Relaxed crystal structures

AgBi4Cu3O4S4 (P-42m), relaxed in r2SCAN+rVV10:
{"group": "P-42m", "cell": {"a": 5.475, "c": 8.687}, "sites": [["Bi", "4n", 0.2503, 0.2503, 0.1453], ["O", "1a", 0, 0, 0], ["O", "1d", 0.5, 0.5, 0], ["O", "2e", 0.5, 0, 0], ["Ag", "1c", 0, 0, 0.5], ["Cu", "1b", 0.5, 0.5, 0.5], ["Cu", "2f", 0.5, 0, 0.5], ["S", "4n", 0.2656, 0.2656, 0.6741]]}

AgBi8Cu7O8S8 (P-4m2), relaxed in r2SCAN+rVV10:
{"group": "P-4m2", "cell": {"a": 7.716, "c": 8.627}, "sites": [["Bi", "4j", 0.2499, 0, 0.1465], ["Bi", "4k", 0.2498, 0.5, 0.1473], ["O", "1a", 0, 0, 0], ["O", "1b", 0.5, 0.5, 0], ["O", "2g", 0, 0.5, -0.0034], ["O", "4h", 0.2488, 0.2488, 0], ["Ag", "1d", 0, 0, 0.5], ["Cu", "1c", 0.5, 0.5, 0.5], ["Cu", "2g", 0, 0.5, 0.5059], ["Cu", "4i", 0.2548, 0.2548, 0.5], ["S", "4j", 0.2662, 0, 0.6738], ["S", "4k", 0.2503, 0.5, 0.6662]]}

AgBi4Cu3O4Se4 (P-42m), relaxed in r2SCAN+rVV10:
{"group": "P-42m", "cell": {"a": 5.55, "c": 9.088}, "sites": [["Bi", "4n", 0.2498, 0.2498, 0.1372], ["O", "1a", 0, 0, 0], ["O", "1d", 0.5, 0.5, 0], ["O", "2e", 0.5, 0, 0], ["Ag", "1c", 0, 0, 0.5], ["Cu", "1b", 0.5, 0.5, 0.5], ["Cu", "2f", 0.5, 0, 0.5], ["Se", "4n", 0.2635, 0.2635, 0.6809]]}

AgBi8Cu7O8Se2S6 (Pm), relaxed in r2SCAN+rVV10:
{"group": "Pm", "cell": {"a": 7.736, "b": 7.771, "c": 8.792, "beta": 90.46}, "sites": [["Bi", "1a", 0.25, 0, 0.1445], ["Bi", "1a", 0.7499, 0, 0.1401], ["Bi", "1b", 0.2484, 0.5, 0.1402], ["Bi", "1b", 0.7501, 0.5, 0.1396], ["Bi", "2c", -0.0009, 0.2471, 0.8543], ["Bi", "2c", 0.4983, 0.2479, 0.8535], ["O", "1a", -0.0019, 0, 0.0019], ["O", "1b", 0.4974, 0.5, 0.0016], ["O", "1b", -0.0006, 0.5, -0.0015], ["O", "1a", 0.4967, 0, 0.0048], ["O", "2c", 0.2465, 0.2486, 0.0037], ["O", "2c", 0.7484, 0.2488, 0.0025], ["Ag", "1a", -0.0481, 0, 0.4984], ["Cu", "1b", 0.4795, 0.5, 0.4885], ["Cu", "1b", 0.0185, 0.5, 0.495], ["Cu", "1a", 0.569, 0, 0.488], ["Cu", "2c", 0.2484, 0.2548, 0.4959], ["Cu", "2c", 0.752, 0.2953, 0.4612], ["Se", "1a", 0.2508, 0, 0.6721], ["S", "1a", 0.7297, 0, 0.7037], ["S", "1b", 0.2477, 0.5, 0.6688], ["Se", "1b", 0.7467, 0.5, 0.6735], ["S", "2c", 0.0045, 0.2622, 0.3255], ["S", "2c", 0.4943, 0.2429, 0.341]]}

AgBi8Cu7O8S8 (Pm), no spin, relaxed in r2SCAN+rVV10:
{"group": "Pm", "cell": {"a": 7.689, "b": 7.738, "c": 8.769, "beta": 91.14}, "sites": [["Bi", "1a", 0.25, 0, 0.1445], ["Bi", "1a", 0.7498, 0, 0.1422], ["Bi", "1b", 0.2506, 0.5, 0.143], ["Bi", "1b", 0.7499, 0.5, 0.1424], ["Bi", "2c", -0.0066, 0.2499, 0.8544], ["Bi", "2c", 0.4935, 0.2492, 0.8522], ["O", "1a", -0.0035, 0, 0.0045], ["O", "1b", 0.4966, 0.5, 0.0043], ["O", "1b", -0.0027, 0.5, 0.0019], ["O", "1a", 0.4954, 0, 0.008], ["O", "2c", 0.2449, 0.2482, 0.0063], ["O", "2c", 0.7477, 0.2497, 0.0057], ["Ag", "1a", -0.0571, 0, 0.5044], ["Cu", "1b", 0.4513, 0.5, 0.4986], ["Cu", "1b", 0.0653, 0.5, 0.4879], ["Cu", "1a", 0.5615, 0, 0.4895], ["Cu", "2c", 0.2571, 0.2061, 0.4948], ["Cu", "2c", 0.7605, 0.3234, 0.4815], ["S", "1a", 0.2437, 0, 0.6845], ["S", "1a", 0.7246, 0, 0.7076], ["S", "1b", 0.2471, 0.5, 0.6894], ["S", "1b", 0.7399, 0.5, 0.6886], ["S", "2c", 0.0041, 0.2622, 0.3363], ["S", "2c", 0.5024, 0.2498, 0.35]]}

AgBi8Cu7O8Se2S6 (Pmm2), relaxed in r2SCAN+rVV10:
{"group": "Pmm2", "cell": {"a": 7.733, "b": 7.768, "c": 8.726}, "sites": [["Bi", "2e", 0.2506, 0, 0.1421], ["Bi", "2f", 0.2486, 0.5, 0.1445], ["Bi", "2g", 0, 0.2499, 0.8538], ["Bi", "2h", 0.5, 0.2522, 0.8542], ["O", "1a", 0, 0, -0.0002], ["O", "1d", 0.5, 0.5, -0.0002], ["O", "1b", 0, 0.5, -0.0035], ["O", "1c", 0.5, 0, 0.0027], ["O", "4i", 0.249, 0.2487, 0.0008], ["Ag", "1a", 0, 0, 0.4814], ["Cu", "1d", 0.5, 0.5, 0.5004], ["Cu", "1b", 0, 0.5, 0.5075], ["Cu", "1c", 0.5, 0, 0.4761], ["Cu", "4i", 0.2519, 0.2656, 0.489], ["Se", "2e", 0.2624, 0, 0.6748], ["S", "2f", 0.2507, 0.5, 0.6659], ["S", "2g", 0, 0.2712, 0.3237], ["S", "2h", 0.5, 0.253, 0.3325]]}

AgBi8Cu7O8Se2S6 (C2), relaxed in r2SCAN+rVV10:
{"group": "C2", "cell": {"a": 10.956, "b": 10.97, "c": 8.722, "beta": 89.84}, "sites": [["Bi", "4c", 0.1244, 0.125, 0.1446], ["Bi", "4c", 0.3744, 0.3748, 0.1439], ["Bi", "4c", 0.874, 0.3753, 0.1442], ["Bi", "4c", 0.1237, 0.6249, 0.1461], ["O", "2a", 0, -0.0005, 0], ["O", "2a", 0, 0.2484, 0], ["O", "2a", 0, 0.4994, 0], ["O", "2a", 0, 0.7507, 0], ["O", "4c", 0.2499, 0.2497, 0.0033], ["O", "4c", 0.2488, -0.0009, 0.0001], ["Ag", "2b", 0, 0.9905, 0.5], ["Cu", "2b", 0, 0.2616, 0.5], ["Cu", "2b", 0, 0.4998, 0.5], ["Cu", "2b", 0, 0.7405, 0.5], ["Cu", "4c", 0.2565, 0.2549, 0.4851], ["Cu", "4c", 0.2585, -0.0069, 0.4891], ["Se", "4c", 0.1328, 0.1308, 0.6755], ["S", "4c", 0.8663, 0.8639, 0.6763], ["S", "4c", 0.8748, 0.3755, 0.6669], ["S", "4c", 0.1238, 0.6235, 0.6665]]}
